Relaxed structures from a DFT study of Sb on In's site at the antiphase boundary on (110) in InAs (F-43m)

They can include metastable forms and reference structures, such as a clean host or a free molecule. Learned potentials proposed many of the starting structures, and made any amorphous part.

A guest at one site (As64In63Sb), relaxed in r2SCAN:
128
Lattice="8.6396 -6.1091 0 8.6396 6.1091 0 0 0 34.6394" pbc="T T T"
As 4.314 -1.238 1.006
As 8.641 -1.23 1.003
As 12.944 -1.23 1.01
As 8.624 4.868 1.039
In 6.482 -2.75 1.061
In 10.791 -2.771 1.078
In 6.46 3.345 1.09
In 10.788 3.349 1.079
In 12.967 0.331 3.143
In 8.629 -5.823 3.196
As 6.489 -4.273 3.225
As 10.795 -4.317 3.232
In 4.331 0.288 3.159
In 8.628 0.283 3.164
As 10.777 1.831 3.25
As 6.48 1.828 3.264
As 4.321 -1.237 5.313
As 8.628 -1.236 5.322
As 12.921 -1.2 5.26
In 6.48 -2.762 5.404
In 10.758 -2.777 5.385
In 10.792 3.38 5.41
As 8.563 4.866 5.391
In 6.379 3.33 5.469
Sb 8.844 -5.74 7.49
As 6.45 -4.472 7.533
As 6.562 1.642 7.542
As 10.853 1.733 7.52
In 12.925 0.048 7.593
In 4.318 0.12 7.579
In 8.734 0.133 7.582
As 11.801 -3.645 7.65
In 4.304 -1.705 9.639
In 8.584 4.463 9.564
As 6.475 -3.289 9.684
In 8.625 -1.685 9.654
In 12.91 -1.714 9.706
As 6.477 2.849 9.675
As 10.757 2.878 9.682
As 10.737 -3.266 9.814
In 6.507 1.227 11.832
In 10.799 1.214 11.827
As 4.362 -0.327 11.903
As 8.643 -0.313 11.92
As 12.979 -0.275 11.945
In 2.181 1.158 11.869
In 15.135 1.222 11.855
As 8.637 5.784 11.867
As 10.807 -3.358 14.001
As 6.498 -3.339 14.005
As 6.467 2.765 13.995
As 10.805 2.769 13.983
In 8.633 4.274 14.04
In 4.334 -1.821 14.073
In 8.656 -1.818 14.083
In 12.952 -1.806 14.084
As 4.324 -0.293 16.226
As 8.649 -0.284 16.231
As 12.96 -0.287 16.24
In 2.164 1.236 16.167
In 6.483 1.235 16.158
In 10.806 1.246 16.156
In 15.126 1.231 16.16
As 8.645 5.811 16.198
As 6.486 -3.345 18.321
As 10.801 -3.346 18.328
As 6.481 2.766 18.32
As 10.803 2.77 18.321
In 4.326 -1.818 18.391
In 8.644 -1.815 18.392
In 12.96 -1.817 18.399
In 8.641 4.294 18.373
In 2.16 1.232 20.475
In 6.482 1.237 20.472
In 10.801 1.237 20.471
In 15.122 1.235 20.472
As 8.64 5.815 20.548
As 4.323 -0.29 20.558
As 8.641 -0.289 20.56
As 12.961 -0.288 20.563
As 6.481 -3.363 22.632
As 10.799 -3.364 22.633
As 6.48 2.748 22.632
As 10.8 2.748 22.631
In 4.322 -1.844 22.714
In 8.64 -1.844 22.716
In 12.959 -1.844 22.717
In 8.639 4.266 22.711
As 4.319 -0.197 24.849
As 8.639 -0.196 24.849
As 12.958 -0.197 24.85
In 2.159 1.381 24.898
In 6.478 1.382 24.897
In 10.799 1.383 24.896
In 15.118 1.381 24.897
As 8.638 5.912 24.85
In 6.478 -2.907 26.978
In 10.796 -2.908 26.979
As 4.318 -1.328 27.027
As 8.637 -1.328 27.027
As 12.956 -1.329 27.028
In 6.477 3.202 26.98
In 10.798 3.202 26.979
As 8.637 4.78 27.029
In 8.635 -5.794 29.168
As 6.476 -4.273 29.243
As 10.795 -4.274 29.244
In 4.317 0.32 29.16
In 8.635 0.32 29.16
In 12.954 0.319 29.16
As 6.477 1.839 29.248
As 10.795 1.839 29.246
As 4.317 -1.235 31.316
As 8.634 -1.233 31.318
As 12.952 -1.237 31.315
As 8.634 4.876 31.333
In 6.476 -2.763 31.402
In 10.792 -2.762 31.402
In 6.475 3.349 31.409
In 10.795 3.352 31.404
In 8.633 -5.819 33.507
In 4.315 0.289 33.482
In 8.636 0.299 33.481
In 12.95 0.287 33.481
As 6.472 -4.295 33.552
As 10.794 -4.293 33.552
As 6.472 1.82 33.562
As 10.796 1.823 33.555

A guest at one site (As64In63Sb), relaxed in r2SCAN:
128
Lattice="8.6396 -6.1091 0 8.6396 6.1091 0 0 0 34.6394" pbc="T T T"
As 4.322 -1.197 1.019
As 8.64 -1.188 1.021
As 12.958 -1.197 1.019
In 6.485 -2.719 1.072
In 10.795 -2.719 1.072
In 6.483 3.384 1.102
In 10.797 3.384 1.102
As 8.64 4.916 1.064
In 8.64 -5.754 3.213
As 6.474 -4.248 3.232
As 10.806 -4.248 3.232
In 8.64 0.304 3.202
In 4.335 0.359 3.153
In 12.945 0.359 3.153
As 6.506 1.877 3.284
As 10.775 1.877 3.284
As 4.327 -1.161 5.298
As 8.64 -1.25 5.343
As 12.953 -1.161 5.298
In 6.439 -2.724 5.398
In 10.841 -2.724 5.399
As 8.64 4.968 5.425
In 6.456 3.429 5.457
In 10.824 3.429 5.457
As 2.493 1.749 7.51
As 6.565 1.744 7.529
As 10.716 1.744 7.529
As 14.787 1.749 7.51
Sb 8.64 -5.672 7.591
In 4.512 0.095 7.61
In 8.64 0.118 7.608
In 12.768 0.095 7.61
In 8.64 -1.783 9.614
In 8.64 4.417 9.57
As 6.447 -3.311 9.692
As 10.833 -3.311 9.692
In 4.334 -1.715 9.669
In 12.947 -1.715 9.669
As 6.486 2.852 9.703
As 10.795 2.852 9.703
In 2.166 1.169 11.832
In 6.49 1.167 11.82
In 10.79 1.167 11.82
In 15.115 1.168 11.832
As 8.64 -0.372 11.874
As 4.323 -0.341 11.927
As 12.958 -0.34 11.927
As 8.64 5.77 11.863
As 6.484 -3.376 13.982
As 10.796 -3.376 13.982
As 6.484 2.725 13.977
As 10.797 2.725 13.977
In 8.64 4.254 14.028
In 4.319 -1.86 14.075
In 12.962 -1.86 14.075
In 8.64 -1.844 14.061
In 2.158 1.209 16.148
In 15.123 1.209 16.148
As 4.32 -0.317 16.22
As 8.64 -0.317 16.217
As 12.961 -0.317 16.22
In 6.482 1.21 16.151
In 10.799 1.21 16.151
As 8.64 5.785 16.191
As 6.481 -3.366 18.311
As 10.8 -3.366 18.311
As 6.48 2.746 18.312
As 10.801 2.746 18.312
In 4.322 -1.836 18.387
In 8.64 -1.838 18.385
In 12.959 -1.836 18.387
In 8.64 4.274 18.37
In 2.16 1.222 20.467
In 6.481 1.225 20.468
In 10.8 1.225 20.468
In 15.121 1.222 20.467
As 8.64 5.803 20.543
As 4.322 -0.303 20.553
As 8.64 -0.303 20.551
As 12.959 -0.303 20.553
As 6.481 -3.369 22.626
As 10.799 -3.369 22.626
As 6.481 2.742 22.628
As 10.8 2.742 22.628
In 4.322 -1.849 22.714
In 8.64 -1.848 22.714
In 12.959 -1.849 22.714
In 8.64 4.263 22.711
As 4.321 -0.194 24.848
As 8.64 -0.193 24.848
As 12.96 -0.194 24.848
In 2.161 1.385 24.897
In 6.48 1.386 24.898
In 10.8 1.386 24.898
In 15.12 1.385 24.897
As 8.64 5.914 24.85
In 6.481 -2.899 26.978
In 10.799 -2.899 26.978
As 4.321 -1.318 27.031
As 8.64 -1.318 27.031
As 12.959 -1.318 27.031
In 6.48 3.211 26.982
In 10.801 3.211 26.982
As 8.64 4.789 27.034
In 8.64 -5.778 29.172
As 6.481 -4.256 29.249
As 10.799 -4.256 29.249
In 4.321 0.336 29.163
In 8.64 0.337 29.164
In 12.959 0.336 29.163
As 6.481 1.858 29.255
As 10.8 1.858 29.255
As 4.323 -1.21 31.325
As 8.64 -1.206 31.329
As 12.957 -1.21 31.325
As 8.64 4.901 31.344
In 6.483 -2.737 31.405
In 10.797 -2.737 31.405
In 6.479 3.374 31.414
In 10.801 3.374 31.414
In 8.64 -5.789 33.517
In 4.321 0.321 33.49
In 8.64 0.331 33.492
In 12.959 0.321 33.49
As 6.48 -4.261 33.56
As 10.8 -4.261 33.56
As 6.478 1.855 33.574
As 10.802 1.855 33.574

A guest at one site (As64In63Sb), relaxed in r2SCAN:
128
Lattice="8.6396 -6.1091 0 8.6396 6.1091 0 0 0 34.6394" pbc="T T T"
In 10.8 -2.691 0.855
As 8.628 -1.199 0.948
As 12.972 -1.199 0.948
In 6.482 -2.746 1.048
As 4.326 -1.216 0.979
In 6.479 3.363 1.048
As 8.634 4.893 0.979
In 10.8 3.377 1.052
As 10.8 -4.269 2.937
In 8.634 -5.798 3.132
In 4.327 0.311 3.132
In 8.651 0.337 3.092
In 12.949 0.337 3.092
As 6.478 -4.26 3.227
As 6.483 1.849 3.227
As 10.8 1.865 3.229
As 8.659 -1.197 5.247
As 12.941 -1.197 5.247
Sb 10.8 -2.866 5.283
As 4.316 -1.159 5.337
As 8.645 4.95 5.337
In 6.462 -2.737 5.419
In 6.499 3.372 5.419
In 10.8 3.406 5.408
As 6.475 -4.429 7.536
As 6.486 1.68 7.536
As 10.8 1.724 7.528
In 8.709 -5.929 7.649
In 8.679 0.093 7.604
In 12.922 0.093 7.604
In 4.252 0.18 7.649
As 10.8 -4.271 7.812
As 6.483 -3.285 9.719
In 4.327 -1.699 9.675
In 8.665 -1.723 9.722
In 12.935 -1.723 9.722
As 6.478 2.825 9.719
As 10.8 2.836 9.72
In 8.634 4.41 9.675
As 10.8 -3.285 10.033
In 6.458 1.196 11.868
In 10.8 1.188 11.858
In 15.143 1.196 11.868
As 4.323 -0.353 11.961
As 8.623 -0.306 11.956
As 12.977 -0.306 11.956
As 8.638 5.756 11.961
In 2.161 1.148 12.058
As 6.495 -3.363 14.025
As 6.466 2.746 14.025
As 10.8 2.746 14.014
As 10.8 -3.34 14.133
In 4.331 -1.853 14.116
In 8.638 -1.822 14.115
In 12.963 -1.822 14.115
In 8.631 4.256 14.116
In 6.469 1.223 16.187
In 10.8 1.229 16.18
In 15.132 1.223 16.187
As 4.317 -0.308 16.259
As 8.636 -0.288 16.259
As 12.964 -0.288 16.259
In 2.161 1.223 16.255
As 8.644 5.801 16.259
As 6.485 -3.348 18.34
As 6.476 2.761 18.34
As 10.8 2.761 18.338
As 10.8 -3.337 18.384
In 4.323 -1.829 18.415
In 8.639 -1.818 18.415
In 12.962 -1.818 18.415
In 8.638 4.28 18.415
In 2.161 1.227 20.505
In 6.476 1.233 20.484
In 10.8 1.233 20.481
In 15.124 1.233 20.484
As 4.321 -0.294 20.573
As 8.638 -0.284 20.572
As 12.962 -0.284 20.572
As 8.64 5.816 20.573
As 6.484 -3.357 22.633
As 10.8 -3.353 22.639
As 6.477 2.752 22.633
As 10.8 2.752 22.632
In 4.322 -1.846 22.721
In 8.64 -1.84 22.718
In 12.96 -1.84 22.718
In 8.639 4.263 22.721
As 4.321 -0.192 24.843
As 8.639 -0.183 24.838
As 12.962 -0.183 24.838
As 8.64 5.918 24.843
In 2.161 1.382 24.886
In 6.477 1.387 24.89
In 10.8 1.389 24.89
In 15.124 1.387 24.89
In 10.8 -2.887 26.936
In 6.486 -2.894 26.961
As 4.323 -1.324 27.016
As 8.641 -1.314 27.012
As 12.959 -1.314 27.012
In 6.475 3.215 26.961
In 10.8 3.214 26.964
As 8.638 4.785 27.016
In 8.639 -5.778 29.135
In 4.322 0.331 29.135
In 8.638 0.344 29.129
In 12.963 0.344 29.129
As 6.486 -4.256 29.224
As 10.8 -4.266 29.181
As 6.475 1.853 29.224
As 10.8 1.854 29.228
In 10.8 -2.734 31.305
As 4.324 -1.223 31.289
As 8.642 -1.208 31.279
As 12.959 -1.208 31.279
As 8.637 4.886 31.289
In 6.488 -2.736 31.371
In 6.473 3.373 31.371
In 10.8 3.369 31.38
In 8.635 -5.803 33.448
As 10.8 -4.288 33.417
In 4.326 0.306 33.448
In 8.632 0.331 33.433
In 12.968 0.331 33.433
As 6.49 -4.262 33.521
As 6.471 1.847 33.521
As 10.8 1.844 33.531

A guest at one site (As64In63Sb), relaxed in r2SCAN:
128
Lattice="8.6396 -6.1091 0 8.6396 6.1091 0 0 0 34.6394" pbc="T T T"
As 8.641 4.743 0.864
As 4.302 -1.225 0.993
As 8.641 -1.244 1.007
As 12.98 -1.225 0.993
In 6.456 3.295 1.036
In 10.825 3.295 1.036
In 6.462 -2.746 1.067
In 10.819 -2.745 1.066
Sb 8.64 -5.789 3.111
In 4.354 0.296 3.154
In 8.64 0.293 3.153
In 12.927 0.296 3.154
As 6.501 1.825 3.239
As 10.78 1.825 3.239
As 6.361 -4.194 3.28
As 10.92 -4.194 3.28
As 4.296 -1.175 5.339
As 8.64 -1.203 5.323
As 12.985 -1.175 5.339
In 6.453 -2.679 5.448
In 10.827 -2.679 5.448
In 6.467 3.367 5.404
In 10.814 3.367 5.404
As 8.64 4.881 5.372
As 6.477 1.731 7.547
As 10.804 1.731 7.546
In 8.64 -5.921 7.619
As 6.48 -4.347 7.559
As 10.8 -4.346 7.559
In 4.305 0.174 7.61
In 8.64 0.159 7.588
In 12.976 0.174 7.61
As 6.483 -3.222 9.737
As 10.797 -3.222 9.737
In 4.315 -1.657 9.679
In 12.965 -1.657 9.679
In 8.64 -1.644 9.683
As 6.482 2.87 9.719
As 10.798 2.87 9.719
In 8.64 4.447 9.674
As 4.319 -0.29 11.939
As 8.64 -0.285 11.945
As 12.962 -0.29 11.939
In 2.158 1.226 11.857
In 6.479 1.227 11.855
In 10.801 1.227 11.855
In 15.122 1.226 11.857
As 8.64 5.815 11.938
As 6.481 -3.33 14.009
As 10.8 -3.329 14.009
As 6.48 2.78 14.007
As 10.801 2.781 14.007
In 4.321 -1.805 14.095
In 8.64 -1.806 14.097
In 12.96 -1.805 14.095
In 8.64 4.304 14.095
As 4.321 -0.277 16.242
As 8.64 -0.276 16.243
As 12.96 -0.277 16.242
In 2.161 1.248 16.171
In 6.48 1.249 16.168
In 10.801 1.249 16.168
In 15.12 1.248 16.171
As 8.64 5.833 16.243
As 6.48 -3.335 18.331
As 10.8 -3.335 18.331
As 6.481 2.774 18.329
As 10.8 2.774 18.329
In 4.32 -1.81 18.4
In 8.64 -1.81 18.401
In 12.961 -1.81 18.4
In 8.64 4.299 18.399
In 2.161 1.238 20.476
In 6.48 1.237 20.474
In 10.8 1.237 20.474
In 15.12 1.238 20.476
As 4.32 -0.286 20.564
As 8.64 -0.286 20.564
As 12.961 -0.286 20.564
As 8.64 5.824 20.561
As 6.48 -3.362 22.633
As 10.801 -3.362 22.633
As 6.481 2.745 22.63
As 10.8 2.745 22.63
In 4.32 -1.847 22.714
In 8.64 -1.846 22.715
In 12.961 -1.847 22.714
In 8.64 4.262 22.71
As 4.32 -0.202 24.843
As 8.64 -0.203 24.845
As 12.961 -0.202 24.843
As 8.64 5.909 24.834
In 2.161 1.375 24.893
In 6.48 1.375 24.891
In 10.8 1.375 24.891
In 15.12 1.375 24.893
In 6.478 -2.917 26.975
In 10.803 -2.917 26.975
As 4.319 -1.338 27.018
As 8.641 -1.344 27.017
As 12.962 -1.338 27.018
In 6.481 3.194 26.969
In 10.8 3.194 26.969
As 8.641 4.773 27.007
In 8.641 -5.799 29.131
In 4.319 0.307 29.149
In 8.64 0.302 29.146
In 12.962 0.307 29.149
As 6.481 -4.283 29.239
As 10.8 -4.283 29.239
As 6.482 1.818 29.226
As 10.799 1.818 29.226
As 4.312 -1.262 31.294
As 12.969 -1.262 31.294
As 8.641 -1.247 31.306
As 8.641 4.858 31.275
In 6.483 -2.772 31.398
In 10.798 -2.772 31.398
In 6.488 3.326 31.383
In 10.793 3.326 31.383
In 8.641 -5.836 33.437
In 4.297 0.271 33.448
In 12.984 0.271 33.448
In 8.641 0.275 33.474
As 6.461 1.774 33.517
As 10.82 1.774 33.517
As 6.489 -4.296 33.553
As 10.792 -4.296 33.553

A guest at one site (As64In63Sb), relaxed in r2SCAN:
128
Lattice="8.6396 -6.1091 0 8.6396 6.1091 0 0 0 34.6394" pbc="T T T"
As 4.309 -1.221 1.008
As 8.563 -1.15 0.975
As 13.038 -1.15 0.975
As 8.652 4.888 1.009
In 6.461 -2.757 1.077
Sb 10.8 -2.779 1.102
In 6.5 3.353 1.077
In 10.8 3.355 1.078
In 8.623 -5.857 3.204
In 4.338 0.252 3.204
In 8.629 0.318 3.173
In 12.972 0.318 3.173
As 10.8 1.826 3.244
As 6.499 -4.278 3.25
As 6.462 1.831 3.25
As 10.8 -4.403 3.437
As 8.641 -1.216 5.32
As 12.959 -1.216 5.32
In 6.501 -2.76 5.434
As 4.343 -1.258 5.354
In 6.46 3.349 5.434
In 10.8 3.366 5.416
As 8.618 4.851 5.354
In 10.8 -2.729 5.468
As 10.8 1.714 7.546
In 8.656 -5.973 7.601
As 6.49 -4.408 7.558
As 10.8 -4.378 7.576
In 4.306 0.136 7.601
In 8.641 0.136 7.593
In 12.959 0.136 7.593
As 6.471 1.701 7.558
As 6.482 -3.257 9.723
In 4.316 -1.685 9.677
In 8.646 -1.684 9.678
In 12.955 -1.684 9.678
As 10.8 2.843 9.724
As 6.479 2.852 9.723
In 8.645 4.424 9.677
As 10.8 -3.262 9.761
As 4.321 -0.315 11.939
As 8.637 -0.31 11.936
As 12.964 -0.31 11.936
In 2.161 1.2 11.876
In 6.477 1.207 11.853
In 10.8 1.2 11.854
In 15.123 1.207 11.853
As 8.64 5.794 11.939
As 6.482 -3.346 14.006
As 10.8 -3.343 14.017
As 6.479 2.763 14.006
As 10.8 2.764 14.002
In 4.322 -1.824 14.094
In 8.64 -1.821 14.092
In 12.961 -1.821 14.092
In 8.639 4.285 14.094
As 4.32 -0.288 16.239
As 8.64 -0.285 16.237
As 12.961 -0.285 16.237
In 2.161 1.238 16.173
In 6.479 1.238 16.167
In 10.8 1.239 16.165
In 15.122 1.238 16.167
As 8.641 5.822 16.239
As 6.481 -3.338 18.324
As 10.8 -3.336 18.326
As 6.479 2.771 18.324
As 10.8 2.771 18.324
In 4.321 -1.814 18.397
In 8.64 -1.812 18.396
In 12.96 -1.812 18.396
In 8.64 4.295 18.397
In 2.161 1.24 20.467
In 6.479 1.241 20.469
In 10.8 1.241 20.469
In 15.121 1.241 20.469
As 4.32 -0.283 20.558
As 8.64 -0.281 20.557
As 12.961 -0.281 20.557
As 8.64 5.826 20.558
As 6.481 -3.352 22.623
As 10.8 -3.351 22.617
As 6.48 2.757 22.623
As 10.8 2.757 22.623
In 4.321 -1.837 22.709
In 8.64 -1.836 22.707
In 12.96 -1.836 22.707
In 8.64 4.272 22.709
As 4.321 -0.186 24.836
As 8.64 -0.183 24.833
As 12.961 -0.183 24.833
As 8.64 5.923 24.836
In 2.161 1.39 24.875
In 6.479 1.392 24.884
In 10.8 1.392 24.885
In 15.121 1.392 24.884
In 10.8 -2.89 26.942
In 6.483 -2.893 26.96
As 4.322 -1.319 27.012
As 8.641 -1.313 27.009
As 12.959 -1.313 27.009
In 6.477 3.216 26.96
In 10.8 3.217 26.961
As 8.639 4.79 27.012
In 8.642 -5.779 29.14
In 4.319 0.33 29.14
In 8.641 0.344 29.13
In 12.959 0.344 29.13
As 6.486 -4.259 29.223
As 10.8 -4.261 29.199
As 6.475 1.85 29.223
As 10.8 1.859 29.227
In 10.8 -2.73 31.336
As 4.327 -1.23 31.292
As 8.643 -1.206 31.285
As 12.958 -1.206 31.285
As 8.634 4.879 31.292
In 6.494 -2.74 31.372
In 6.467 3.369 31.372
In 10.8 3.366 31.389
As 10.8 -4.318 33.439
In 8.626 0.342 33.434
In 12.975 0.342 33.434
In 8.623 -5.825 33.464
As 6.498 -4.253 33.531
In 4.338 0.285 33.464
As 10.8 1.841 33.542
As 6.463 1.856 33.531
